Relaxed structures from a DFT study of these cases:
- (cyclopentadienyl)tris(dimethylamido)hafnium adsorbed on a full inhibitor layer of 1-hexyne (bound by BuCCH → C6H9* + ½ H2; 6.1 per nm²) on bare Cu(111)
- the reaction HfCp(NMe2)3 → Hf(C5H5)(NMe2)2* + NMe2* (HfCp(NMe2)3 = (cyclopentadienyl)tris(dimethylamido)hafnium) at a full inhibitor layer of 1-hexyne (bound by BuCCH → C6H9* + ½ H2; 6.1 per nm²) on bare Cu(111)
- the reaction HfCp(NMe2)3 → C11H22HfN3* + H* (by C-H scission; HfCp(NMe2)3 = (cyclopentadienyl)tris(dimethylamido)hafnium) at a full inhibitor layer of 1-hexyne (bound by BuCCH → C6H9* + ½ H2; 6.1 per nm²) on bare Cu(111)
- (cyclopentadienyl)tris(dimethylamido)hafnium adsorbed on a full inhibitor layer of 1-hexyne (bound by BuCCH → C6H9* + ½ H2; 6.1 per nm²), less one molecule per cell, on bare Cu(111)
- the reaction HfCp(NMe2)3 → C11H22HfN3* + H* (by C-H scission; HfCp(NMe2)3 = (cyclopentadienyl)tris(dimethylamido)hafnium) at a full inhibitor layer of 1-hexyne (bound by BuCCH → C6H9* + ½ H2; 6.1 per nm²), less one molecule per cell, on bare Cu(111)
- the reaction HfCp(NMe2)3 → Hf(C5H5)(NMe2)2* + NMe2* (HfCp(NMe2)3 = (cyclopentadienyl)tris(dimethylamido)hafnium) at a full inhibitor layer of 1-hexyne (bound by BuCCH → C6H9* + ½ H2; 6.1 per nm²), less one molecule per cell, on bare Cu(111)

They can include metastable forms and reference structures, such as a clean host or a free molecule. Learned potentials proposed many of the starting structures, and made any amorphous part.

A slab (C65Cu108H104HfN3), relaxed in r2SCAN+rVV10 with the first 54 atoms held:
281
Lattice="13.0813 0 0 -6.5407 11.3288 0 0 0 35" pbc="T T F"
Cu 2.907 0 6
Cu 7.267 0 6
Cu 11.628 0 6
Cu 0.727 1.259 6
Cu 5.087 1.259 6
Cu 9.448 1.259 6
Cu -1.454 2.518 6
Cu 2.907 2.518 6
Cu 7.267 2.518 6
Cu 0.727 3.776 6
Cu 5.087 3.776 6
Cu 9.448 3.776 6
Cu -1.454 5.035 6
Cu 2.907 5.035 6
Cu 7.267 5.035 6
Cu -3.634 6.294 6
Cu 0.727 6.294 6
Cu 5.087 6.294 6
Cu -1.454 7.553 6
Cu 2.907 7.553 6
Cu 7.267 7.553 6
Cu -3.634 8.811 6
Cu 0.727 8.811 6
Cu 5.087 8.811 6
Cu -5.814 10.07 6
Cu -1.453 10.07 6
Cu 2.907 10.07 6
Cu 1.454 0 8.056
Cu 5.814 0 8.056
Cu 10.174 0 8.056
Cu -0.727 1.259 8.056
Cu 3.634 1.259 8.056
Cu 7.994 1.259 8.056
Cu 1.454 2.518 8.056
Cu 5.814 2.518 8.056
Cu 10.174 2.518 8.056
Cu -0.727 3.776 8.056
Cu 3.634 3.776 8.056
Cu 7.994 3.776 8.056
Cu -2.907 5.035 8.056
Cu 1.454 5.035 8.056
Cu 5.814 5.035 8.056
Cu -0.727 6.294 8.056
Cu 3.634 6.294 8.056
Cu 7.994 6.294 8.056
Cu -2.907 7.553 8.056
Cu 1.454 7.553 8.056
Cu 5.814 7.553 8.056
Cu -5.087 8.811 8.056
Cu -0.727 8.811 8.056
Cu 3.634 8.811 8.056
Cu -2.907 10.07 8.056
Cu 1.454 10.07 8.056
Cu 5.814 10.07 8.056
Cu 2.175 1.253 10.068
Cu 6.535 1.253 10.068
Cu 10.896 1.253 10.067
Cu 0.001 2.509 10.125
Cu 4.361 2.51 10.126
Cu 8.721 2.508 10.125
Cu 2.172 3.763 10.125
Cu 6.532 3.763 10.126
Cu 10.894 3.763 10.124
Cu -0.005 5.029 10.068
Cu 4.355 5.029 10.068
Cu 8.716 5.029 10.067
Cu -2.18 6.286 10.126
Cu 2.18 6.286 10.126
Cu 6.541 6.285 10.125
Cu -0.009 7.539 10.126
Cu 4.352 7.539 10.125
Cu 8.713 7.539 10.125
Cu -2.185 8.806 10.068
Cu 2.175 8.805 10.068
Cu 6.536 8.805 10.067
Cu -4.36 10.062 10.127
Cu 0 10.061 10.125
Cu 4.361 10.061 10.124
Cu -2.189 11.316 10.126
Cu 2.172 11.315 10.124
Cu 6.533 11.315 10.125
Cu 2.913 10.067 12.15
Cu 2.9 0.004 12.178
Cu 7.264 0 12.171
Cu 0.73 1.249 12.151
Cu 9.453 1.247 12.15
Cu 5.09 1.25 12.15
Cu -1.448 2.516 12.151
Cu 2.912 2.516 12.151
Cu 7.273 2.515 12.151
Cu 0.721 3.777 12.172
Cu 5.082 3.778 12.174
Cu 9.443 3.774 12.168
Cu -1.451 5.025 12.15
Cu 2.91 5.026 12.15
Cu 7.272 5.024 12.151
Cu -3.629 6.292 12.151
Cu 0.731 6.293 12.151
Cu 5.093 6.292 12.15
Cu -1.46 7.556 12.176
Cu 2.901 7.554 12.175
Cu 7.263 7.552 12.171
Cu -3.63 8.802 12.151
Cu 0.73 8.801 12.151
Cu 5.091 8.8 12.15
Cu -5.808 10.068 12.151
Cu -1.449 10.071 12.151
Cu 5.083 11.327 12.17
C 2.254 1.144 13.601
C 6.62 1.131 13.594
C 10.983 1.132 13.594
C 0.078 4.911 13.596
C 4.436 4.917 13.596
C 8.803 4.906 13.592
C -2.105 8.697 13.599
C 2.256 8.693 13.597
C 6.618 8.687 13.593
C 1.969 1.842 14.588
C 6.325 1.846 14.566
C 10.716 1.839 14.579
C -0.205 5.627 14.57
C 4.156 5.625 14.577
C 8.539 5.613 14.578
C -2.381 9.405 14.58
C 1.976 9.397 14.581
C 6.345 9.394 14.577
H 6.439 3.625 15.646
H -0.064 7.407 15.647
C 5.979 2.631 15.732
H 4.895 2.811 15.733
H 2.097 3.616 15.676
H 10.894 3.595 15.691
C -0.537 6.419 15.737
C 3.824 6.411 15.747
H -1.619 6.614 15.74
H 2.742 6.607 15.749
H 4.298 7.399 15.663
H 8.717 7.371 15.686
C -2.713 10.194 15.75
H 6.511 11.149 15.69
H -2.236 11.181 15.664
H 2.103 11.173 15.665
C 1.626 2.626 15.757
C 10.394 2.618 15.756
H 0.544 2.818 15.751
H 9.318 2.841 15.752
C 8.222 6.392 15.757
H 7.145 6.61 15.761
C 1.639 10.181 15.752
C 6.028 10.164 15.761
H -3.794 10.393 15.75
H 0.556 10.365 15.757
H 4.949 10.369 15.778
H 7.495 1.828 17.04
C 6.407 1.959 17.043
H 0.968 5.593 17.044
C -0.118 5.745 17.049
H 7.538 9.286 17.026
H 1.6 0.944 17.107
H 5.983 0.949 17.084
H 10.315 0.913 17.074
H 11.863 1.727 17.065
H 3.121 1.806 17.08
C 2.034 1.949 17.072
C 10.781 1.905 17.059
H -0.56 4.743 17.095
H 3.801 4.727 17.094
H 8.16 4.691 17.08
H 9.706 5.511 17.055
H 5.327 5.582 17.053
C 4.241 5.73 17.057
C 8.623 5.684 17.058
H -2.742 8.512 17.099
H 1.644 8.495 17.097
H 6.002 8.452 17.07
H -1.215 9.363 17.061
H 3.155 9.375 17.06
C -2.3 9.514 17.062
C 2.067 9.506 17.062
C 6.455 9.45 17.05
H 6.393 3.76 18.217
H -0.093 7.549 18.219
H 4.265 7.522 18.246
H -2.281 11.308 18.249
H 2.051 11.299 18.248
C 1.604 2.739 18.301
C 5.982 2.745 18.275
C 10.373 2.68 18.303
H 0.516 2.877 18.278
H 4.893 2.867 18.269
H 9.295 2.875 18.27
H 2.031 3.747 18.253
H 10.852 3.666 18.295
C -0.525 6.544 18.278
C 3.828 6.518 18.292
C 8.223 6.465 18.3
H 7.141 6.645 18.278
H -1.612 6.689 18.269
H 2.742 6.668 18.275
H 8.686 7.458 18.271
C 6.075 10.208 18.314
C -2.716 10.303 18.295
C 1.639 10.285 18.297
H 0.55 10.41 18.285
H 4.99 10.37 18.327
H -3.803 10.451 18.277
H 6.522 11.209 18.287
H 10.234 0.965 19.62
C 10.722 1.944 19.589
H 7.512 1.977 19.604
C 2.008 2.072 19.609
C 6.424 2.088 19.574
H 0.976 5.745 19.631
H 5.317 5.704 19.648
C 4.233 5.839 19.593
C 8.596 5.757 19.595
C -0.108 5.881 19.583
H 6.037 8.496 19.649
H 7.59 9.326 19.594
H 3.153 9.503 19.647
C 6.507 9.482 19.581
C -2.312 9.627 19.598
C 2.065 9.616 19.598
H 1.568 1.074 19.698
H 5.993 1.088 19.681
H 11.801 1.768 19.66
H 3.094 1.954 19.675
H 3.777 4.848 19.679
H 8.115 4.776 19.656
H -0.566 4.893 19.687
H 9.676 5.593 19.662
H -2.759 8.632 19.682
H 1.631 8.616 19.688
H -1.227 9.501 19.658
H 6.127 2.675 20.447
H -0.408 6.479 20.447
H 10.41 2.496 20.478
H 1.686 2.661 20.473
H 8.29 6.332 20.471
H 3.926 6.425 20.462
H 6.242 10.039 20.481
H -2.63 10.209 20.466
H 1.749 10.196 20.468
H 8.57 3.445 21.61
H 4.154 11.14 21.649
H 8.125 1.041 21.717
H -0.07 1.169 21.731
H -0.854 3.376 21.845
H -1.11 5.047 22.345
C 12.57 0.614 22.546
C 4.815 11.218 22.5
C -0.647 4.094 22.642
C 8.744 3.447 22.697
H 0.442 4.261 22.672
C 8.245 1.126 22.808
H 9.475 4.223 22.926
H 8.545 0.15 23.193
H 7.251 1.352 23.222
N 9.204 2.152 23.164
H 7.789 3.726 23.17
C 0.035 0.472 23.845
C 4.61 10.631 23.768
N -1.171 3.639 23.913
Hf 10.98 1.837 24.118
H 3.77 10.017 24.06
H 0.956 0.915 24.194
C 5.697 10.992 24.599
H -1.391 5.59 24.691
C -0.928 4.624 24.946
H 0.148 4.813 25.084
H 5.825 10.701 25.63
H 8.387 2.217 25.806
H -1.344 4.293 25.897
N 10.441 1.909 26.08
C 9.104 2.067 26.614
H -0.661 1.643 26.749
C 11.403 1.718 27.144
H 8.79 1.186 27.195
H 9.046 2.933 27.289
H 11.201 0.808 27.731
H 11.391 2.565 27.847

A slab (C65Cu108H104HfN3), relaxed in r2SCAN+rVV10 with the first 54 atoms held:
281
Lattice="13.0813 0 0 -6.5407 11.3288 0 0 0 35" pbc="T T F"
Cu 2.907 0 6
Cu 7.267 0 6
Cu 11.628 0 6
Cu 0.727 1.259 6
Cu 5.087 1.259 6
Cu 9.448 1.259 6
Cu -1.454 2.518 6
Cu 2.907 2.518 6
Cu 7.267 2.518 6
Cu 0.727 3.776 6
Cu 5.087 3.776 6
Cu 9.448 3.776 6
Cu -1.454 5.035 6
Cu 2.907 5.035 6
Cu 7.267 5.035 6
Cu -3.634 6.294 6
Cu 0.727 6.294 6
Cu 5.087 6.294 6
Cu -1.454 7.553 6
Cu 2.907 7.553 6
Cu 7.267 7.553 6
Cu -3.634 8.811 6
Cu 0.727 8.811 6
Cu 5.087 8.811 6
Cu -5.814 10.07 6
Cu -1.453 10.07 6
Cu 2.907 10.07 6
Cu 1.454 0 8.056
Cu 5.814 0 8.056
Cu 10.174 0 8.056
Cu -0.727 1.259 8.056
Cu 3.634 1.259 8.056
Cu 7.994 1.259 8.056
Cu 1.454 2.518 8.056
Cu 5.814 2.518 8.056
Cu 10.174 2.518 8.056
Cu -0.727 3.776 8.056
Cu 3.634 3.776 8.056
Cu 7.994 3.776 8.056
Cu -2.907 5.035 8.056
Cu 1.454 5.035 8.056
Cu 5.814 5.035 8.056
Cu -0.727 6.294 8.056
Cu 3.634 6.294 8.056
Cu 7.994 6.294 8.056
Cu -2.907 7.553 8.056
Cu 1.454 7.553 8.056
Cu 5.814 7.553 8.056
Cu -5.087 8.811 8.056
Cu -0.727 8.811 8.056
Cu 3.634 8.811 8.056
Cu -2.907 10.07 8.056
Cu 1.454 10.07 8.056
Cu 5.814 10.07 8.056
Cu 2.175 1.254 10.068
Cu 6.534 1.254 10.067
Cu 10.896 1.254 10.067
Cu 0 2.511 10.126
Cu 4.36 2.512 10.126
Cu 8.72 2.509 10.124
Cu 2.171 3.765 10.125
Cu 6.532 3.764 10.125
Cu 10.894 3.763 10.124
Cu -0.006 5.031 10.068
Cu 4.354 5.031 10.067
Cu 8.715 5.03 10.066
Cu -2.18 6.287 10.126
Cu 2.179 6.289 10.127
Cu 6.54 6.286 10.125
Cu -0.01 7.541 10.126
Cu 4.351 7.541 10.126
Cu 8.713 7.54 10.124
Cu -2.186 8.807 10.068
Cu 2.174 8.806 10.068
Cu 6.535 8.806 10.067
Cu -4.361 10.063 10.125
Cu -0.001 10.063 10.124
Cu 4.361 10.064 10.126
Cu -2.189 11.317 10.125
Cu 2.172 11.316 10.123
Cu 6.532 11.317 10.126
Cu 9.449 1.249 12.149
Cu 0.726 1.251 12.15
Cu 5.085 1.253 12.148
Cu 2.909 2.518 12.15
Cu -1.455 5.026 12.15
Cu 2.905 5.03 12.148
Cu 7.27 5.025 12.15
Cu -3.635 8.803 12.149
Cu 0.727 8.803 12.149
Cu -5.812 10.068 12.15
Cu -1.451 10.069 12.15
Cu 2.911 10.067 12.149
Cu 2.899 0.004 12.173
Cu 7.262 0.001 12.168
Cu 11.62 0.004 12.175
Cu -1.451 2.512 12.15
Cu 7.27 2.514 12.15
Cu 0.717 3.78 12.174
Cu 5.08 3.783 12.174
Cu 9.442 3.773 12.165
Cu -3.632 6.289 12.15
Cu 0.727 6.293 12.151
Cu 5.09 6.293 12.15
Cu -1.463 7.558 12.175
Cu 2.898 7.56 12.178
Cu 7.261 7.553 12.168
Cu 5.088 8.804 12.15
C 2.253 1.137 13.597
C 6.616 1.126 13.594
C 10.967 1.14 13.601
C 0.069 4.913 13.599
C 4.429 4.918 13.597
C 8.803 4.898 13.593
C -2.112 8.693 13.599
C 2.249 8.7 13.602
C 6.616 8.682 13.593
C 1.919 1.83 14.573
C 6.258 1.814 14.564
C 10.647 1.789 14.609
C -0.265 5.602 14.577
C 4.079 5.596 14.577
C 8.489 5.578 14.583
C -2.443 9.378 14.581
C 1.924 9.379 14.589
C 6.293 9.36 14.581
C 1.54 2.598 15.741
C 5.851 2.575 15.727
H 4.76 2.707 15.703
H 0.458 2.785 15.712
H 10.733 3.53 15.748
H 2.009 3.591 15.685
H 6.267 3.589 15.658
C 3.677 6.348 15.748
C -0.646 6.373 15.742
H 2.585 6.469 15.736
H 7.044 6.534 15.738
H -1.727 6.567 15.706
H 8.604 7.323 15.716
H -0.172 7.363 15.688
H 4.082 7.366 15.679
C -2.823 10.146 15.749
H -3.906 10.329 15.721
H 4.852 10.308 15.75
H -2.358 11.14 15.69
H 1.962 11.148 15.693
H 6.41 11.098 15.727
C 10.281 2.529 15.798
H 9.195 2.701 15.794
C 8.125 6.335 15.762
C 1.54 10.136 15.763
C 5.932 10.109 15.766
H 0.449 10.276 15.756
C 6.276 1.914 17.044
H 10.255 0.819 17.113
H 1.464 0.91 17.079
H 5.886 0.891 17.076
H 3.007 1.73 17.062
H 11.786 1.664 17.078
H 7.369 1.818 17.06
C 10.701 1.82 17.093
C 1.925 1.903 17.053
H 8.035 4.628 17.078
H -0.746 4.69 17.088
H 3.744 4.655 17.082
H 9.584 5.442 17.079
H 0.804 5.5 17.081
H 5.215 5.601 17.062
C 8.502 5.62 17.066
C -0.277 5.68 17.06
C 4.121 5.683 17.057
H 1.591 8.438 17.09
H 5.848 8.39 17.064
H -2.888 8.458 17.088
H 7.401 9.195 17.054
H -1.353 9.294 17.079
H 3.07 9.371 17.076
C 6.32 9.379 17.059
C -2.437 9.456 17.064
C 1.978 9.464 17.071
H 4.713 2.769 18.246
H 1.974 3.691 18.246
H 6.181 3.715 18.212
H -1.775 6.663 18.248
H -0.228 7.476 18.24
C 10.307 2.585 18.349
C 1.516 2.695 18.285
C 5.806 2.687 18.267
H 0.433 2.868 18.263
H 10.74 3.591 18.312
C 3.651 6.437 18.292
C 8.087 6.401 18.303
C -0.694 6.484 18.283
H 2.558 6.523 18.267
H 7.01 6.597 18.26
H 8.566 7.387 18.287
H 4.028 7.465 18.256
C 5.931 10.142 18.316
C -2.863 10.244 18.294
C 1.513 10.211 18.312
H 0.421 10.308 18.286
H 4.85 10.324 18.309
H -3.947 10.402 18.263
H 6.395 11.135 18.296
H -2.417 11.245 18.254
H 1.9 11.236 18.291
H 9.22 2.733 18.359
H 11.831 1.744 19.644
C 10.746 1.883 19.628
C 1.901 2.006 19.587
C 6.254 2.047 19.572
H 7.344 1.979 19.615
H 7.924 4.71 19.645
C 8.426 5.68 19.599
C -0.33 5.804 19.595
C 4.083 5.776 19.594
H 7.404 9.246 19.635
C 6.324 9.414 19.594
C 1.936 9.525 19.605
C -2.478 9.563 19.6
H 10.29 0.89 19.707
H 1.432 1.019 19.665
H 5.861 1.031 19.674
H 2.982 1.855 19.652
H -0.812 4.825 19.681
H 3.679 4.762 19.676
H 9.501 5.494 19.683
H 0.749 5.643 19.674
H 5.173 5.699 19.656
H 5.841 8.434 19.654
H 1.544 8.505 19.656
H -2.937 8.573 19.68
H -1.395 9.426 19.671
H 3.026 9.458 19.68
H 5.925 2.623 20.441
H 10.47 2.445 20.524
H 1.593 2.596 20.453
H 3.74 6.343 20.462
H 8.117 6.256 20.474
H -0.641 6.401 20.456
H 6.043 9.977 20.485
H -2.799 10.148 20.465
H 1.572 10.065 20.482
H 8.213 0.935 21.482
H 8.511 3.39 21.487
H -0.071 0.856 21.841
H 0.161 4.428 21.978
H 4.142 10.877 21.955
C 8.25 1.009 22.579
H 0.651 2.834 22.563
C 8.628 3.351 22.58
C 12.539 0.485 22.74
C 4.773 11.117 22.798
H 7.219 1.195 22.918
C 0.249 3.797 22.874
H 9.3 4.163 22.865
H 8.556 0.041 22.974
N 9.138 2.063 23.014
H 7.641 3.562 23.02
H -1.7 5.614 23.13
H 0.994 4.277 23.528
N -1.021 3.645 23.55
Hf 10.917 2.001 24.016
C -1.489 4.953 23.986
C -0.051 0.622 24.062
C 4.498 10.827 24.154
H 0.862 1.12 24.353
H 3.625 10.316 24.535
H -2.398 4.867 24.583
H -0.73 5.458 24.604
C 12.104 0.01 24.937
H 8.213 2.232 25.636
N 10.267 2.548 25.872
H 5.644 11.281 26.012
C 8.932 2.473 26.421
H -0.841 2.969 26.462
C 11.236 2.897 26.89
H 8.633 3.43 26.877
H 8.85 1.707 27.208
H -2.076 3.872 27.347
H 11.269 2.157 27.706

A slab (C59Cu108H95HfN3), relaxed in r2SCAN+rVV10 with the first 54 atoms held:
266
Lattice="13.0813 0 0 -6.5407 11.3288 0 0 0 32.5" pbc="T T F"
Cu 2.907 0 6
Cu 7.267 0 6
Cu 11.628 0 6
Cu 0.727 1.259 6
Cu 5.087 1.259 6
Cu 9.448 1.259 6
Cu -1.454 2.518 6
Cu 2.907 2.518 6
Cu 7.267 2.518 6
Cu 0.727 3.776 6
Cu 5.087 3.776 6
Cu 9.448 3.776 6
Cu -1.454 5.035 6
Cu 2.907 5.035 6
Cu 7.267 5.035 6
Cu -3.634 6.294 6
Cu 0.727 6.294 6
Cu 5.087 6.294 6
Cu -1.454 7.553 6
Cu 2.907 7.553 6
Cu 7.267 7.553 6
Cu -3.634 8.811 6
Cu 0.727 8.811 6
Cu 5.087 8.811 6
Cu -5.814 10.07 6
Cu -1.453 10.07 6
Cu 2.907 10.07 6
Cu 1.454 0 8.056
Cu 5.814 0 8.056
Cu 10.174 0 8.056
Cu -0.727 1.259 8.056
Cu 3.634 1.259 8.056
Cu 7.994 1.259 8.056
Cu 1.454 2.518 8.056
Cu 5.814 2.518 8.056
Cu 10.174 2.518 8.056
Cu -0.727 3.776 8.056
Cu 3.634 3.776 8.056
Cu 7.994 3.776 8.056
Cu -2.907 5.035 8.056
Cu 1.454 5.035 8.056
Cu 5.814 5.035 8.056
Cu -0.727 6.294 8.056
Cu 3.634 6.294 8.056
Cu 7.994 6.294 8.056
Cu -2.907 7.553 8.056
Cu 1.454 7.553 8.056
Cu 5.814 7.553 8.056
Cu -5.087 8.811 8.056
Cu -0.727 8.811 8.056
Cu 3.634 8.811 8.056
Cu -2.907 10.07 8.056
Cu 1.454 10.07 8.056
Cu 5.814 10.07 8.056
Cu 10.896 1.25 10.049
Cu 2.18 1.252 10.073
Cu 6.535 1.252 10.071
Cu 0.01 2.503 10.113
Cu 4.351 2.501 10.129
Cu 8.698 2.525 10.097
Cu 2.167 3.769 10.137
Cu 6.522 3.765 10.131
Cu 10.882 3.779 10.115
Cu -0.006 5.026 10.075
Cu 4.353 5.028 10.069
Cu 8.714 5.032 10.073
Cu -2.182 6.277 10.137
Cu 2.176 6.284 10.138
Cu 6.533 6.279 10.128
Cu -0.007 7.542 10.138
Cu 4.347 7.541 10.138
Cu 8.71 7.537 10.128
Cu -2.182 8.8 10.07
Cu 2.174 8.8 10.072
Cu 6.537 8.804 10.071
Cu -4.362 10.049 10.132
Cu 4.355 10.041 10.107
Cu -0.004 10.051 10.136
Cu -6.523 11.313 10.099
Cu -2.191 11.315 10.127
Cu 2.159 11.309 10.105
Cu 11.628 0.032 12.063
Cu 9.474 1.276 12.062
Cu 11.607 2.482 12.094
Cu 2.943 10.133 12.141
Cu 2.887 0.007 12.164
Cu 7.265 0.013 12.168
Cu 5.099 1.248 12.165
Cu 0.704 1.251 12.191
Cu 2.901 2.524 12.16
Cu 7.281 2.529 12.158
Cu 0.688 3.761 12.177
Cu 5.066 3.782 12.167
Cu 9.448 3.754 12.188
Cu -1.452 4.994 12.187
Cu 2.915 5.029 12.175
Cu 7.278 5.024 12.164
Cu -3.628 6.297 12.158
Cu 0.732 6.297 12.158
Cu 5.085 6.307 12.157
Cu -1.462 7.555 12.176
Cu 2.888 7.582 12.19
Cu 7.248 7.56 12.167
Cu -3.62 8.798 12.164
Cu 0.759 8.809 12.189
Cu 5.099 8.817 12.175
Cu -5.813 10.087 12.161
Cu -1.443 10.079 12.155
C 2.172 1.191 13.588
C 6.511 1.218 13.587
C -0.073 5.019 13.597
C 4.341 4.986 13.593
C 8.674 4.996 13.581
C -2.202 8.77 13.585
C 6.517 8.769 13.596
C 2.189 8.865 13.605
H 11.188 0.063 14.496
H 9.646 0.891 14.546
C 2.63 9.557 14.543
C 2.467 1.854 14.598
C 6.888 1.865 14.58
C 0.481 5.598 14.55
C 4.703 5.596 14.614
C 9.091 5.625 14.57
C -1.86 9.429 14.582
C 6.902 9.38 14.607
H -0.673 2.236 15.135
H 10.864 3.069 15.147
C 10.359 0.33 15.166
H 1.069 7.331 15.517
C 3.14 10.363 15.639
H 8.39 2.716 15.746
H 2.309 3.58 15.741
H 6.882 3.589 15.736
H 2.179 5.994 15.679
C 1.108 6.247 15.681
H -2.431 6.396 15.701
H 6.17 6.545 15.741
H -1.915 11.17 15.715
C 11.545 2.476 15.766
C 2.786 2.592 15.799
C 7.301 2.574 15.77
H 3.868 2.79 15.814
C -3.524 6.299 15.761
C 5.101 6.298 15.815
H -3.909 7.329 15.755
H 4.582 7.268 15.842
C -5.753 10.061 15.81
H -4.667 10.221 15.757
C -1.482 10.16 15.771
H -0.393 10.31 15.761
H -6.19 11.069 15.825
H 3.861 9.772 16.225
C 10.872 1.214 16.289
H 2.319 10.608 16.328
H -1.188 3.113 16.585
H 11.58 0.645 16.905
H 10.042 1.478 16.957
C 0.468 5.887 17.029
H -0.565 6.249 17.02
H 2.787 0.87 17.099
H 7.302 0.854 17.072
H 5.796 1.749 17.077
H 1.272 1.753 17.087
C 2.361 1.88 17.089
C 6.886 1.868 17.067
H 5.375 4.573 17.081
H 9.575 4.574 17.054
H 0.409 4.798 17.122
H 3.764 5.244 17.139
C 4.822 5.519 17.107
H 8.064 5.465 17.073
C 9.154 5.585 17.058
H 7.435 8.316 17.071
H -1.457 8.469 17.107
H 5.882 9.119 17.105
H -2.989 9.309 17.064
C 6.962 9.305 17.093
C -1.905 9.468 17.073
H 2.265 8.146 17.334
H 0.633 8.533 17.867
C 1.526 7.954 18.115
C 1.211 6.467 18.231
C 2.794 2.635 18.338
C 7.334 2.615 18.314
H 8.427 2.692 18.318
H 3.881 2.776 18.316
H 2.361 3.642 18.316
H 6.967 3.646 18.266
C -3.478 6.33 18.307
H -2.388 6.444 18.291
H 6.252 6.592 18.294
H -3.883 7.348 18.287
H -4.644 10.255 18.338
C -1.508 10.259 18.312
H -0.434 10.474 18.276
H -2.005 11.236 18.291
H 2.148 5.921 18.377
C 5.196 6.306 18.355
H 4.634 7.248 18.368
C -5.718 10.039 18.364
H -6.215 11.017 18.39
H 4.485 10.688 18.625
H 9.402 0.036 18.783
H 0.613 6.285 19.131
H 1.926 8.343 19.053
H 12.027 1.551 19.208
H 10.411 2.251 19.352
C 3.688 10.906 19.35
H 5.771 1.826 19.596
C 2.386 1.935 19.627
C 6.857 1.96 19.602
H 9.611 4.628 19.65
C 4.947 5.543 19.649
C 9.183 5.633 19.594
H 7.543 8.294 19.644
C 7.019 9.254 19.623
C -1.838 9.537 19.611
H 2.825 0.935 19.694
H 7.311 0.974 19.737
H 1.301 1.817 19.677
H 5.487 4.592 19.659
H 8.096 5.53 19.651
H -1.313 8.579 19.667
H 5.948 9.044 19.668
H -2.909 9.328 19.69
H 3.885 5.314 19.778
H 3.33 9.958 19.754
C 11.187 1.696 19.905
N 10.697 0.437 20.417
H 2.702 2.498 20.508
H 7.109 2.566 20.475
H 5.271 6.119 20.518
H -3.569 6.187 20.477
H 7.285 9.804 20.526
H -1.548 10.128 20.482
H 11.544 2.341 20.714
H 3.502 7.942 21.055
H 0.311 0.683 21.579
H 9.086 2.81 21.646
H 1.216 8.633 21.594
H 4.859 8.712 21.899
C 3.817 8.4 22.007
Hf 10.418 0.028 22.397
N 2.967 9.528 22.358
H 7.338 0.945 22.455
C 9.16 2.219 22.546
C 1.602 9.085 22.522
H -5.263 10.861 22.512
C 0.458 0.265 22.577
H 3.776 7.61 22.772
H 0.944 9.912 22.784
C 8.242 1.231 22.973
N 5.78 10.987 23.059
H 0.811 1.075 23.238
H 1.516 8.317 23.307
H 11.074 2.923 23.449
C 10.208 2.277 23.494
C 8.719 0.687 24.191
H 6.716 9.547 24.29
C 5.972 10.357 24.347
C 9.931 1.333 24.514
H 5.038 9.911 24.706
H 1.708 11.231 24.763
H 6.323 11.065 25.116
H 10.552 1.131 25.374
